Relaxed structures: SnS2 on antimonene

In the stack, the two sheets are strained by up to about 3% to share a cell.

The stack (S18Sb14Sn9), relaxed in r2SCAN+rVV10:
41
Lattice="10.8705 0 0 5.4352 9.4141 0 0 0 22.1794" pbc="T T F"
Sb 0 0 7.008
Sb 3.882 1.344 7.006
Sb 7.766 2.691 7.005
Sb 11.647 4.036 7.004
Sb 4.656 5.38 7.005
Sb 8.542 6.724 7.006
Sb 12.424 8.067 7.004
Sb 6.215 0.893 8.62
Sb 10.097 2.246 8.627
Sb 3.102 3.584 8.626
Sb 6.985 4.935 8.622
Sb 10.872 6.276 8.63
Sb 14.752 7.621 8.629
Sb 7.765 8.963 8.629
S 2.12 1.22 12.231
S 5.74 1.22 12.241
S 9.365 1.21 12.234
S 7.562 4.349 12.239
S 3.938 4.359 12.236
S 11.182 4.353 12.23
S 5.748 7.492 12.23
S 9.367 7.493 12.232
S 12.989 7.491 12.231
Sn 0.31 0.17 13.715
Sn 3.933 0.17 13.715
Sn 7.559 0.17 13.715
Sn 2.121 3.307 13.713
Sn 5.745 3.308 13.716
Sn 9.369 3.308 13.714
Sn 3.934 6.446 13.713
Sn 7.556 6.448 13.714
Sn 11.181 6.446 13.712
S 3.931 2.263 15.191
S 7.557 2.261 15.191
S 11.179 2.261 15.19
S 5.747 5.401 15.191
S 9.37 5.402 15.19
S 12.992 5.4 15.188
S 7.556 8.539 15.19
S 11.181 8.538 15.19
S 14.805 8.536 15.19
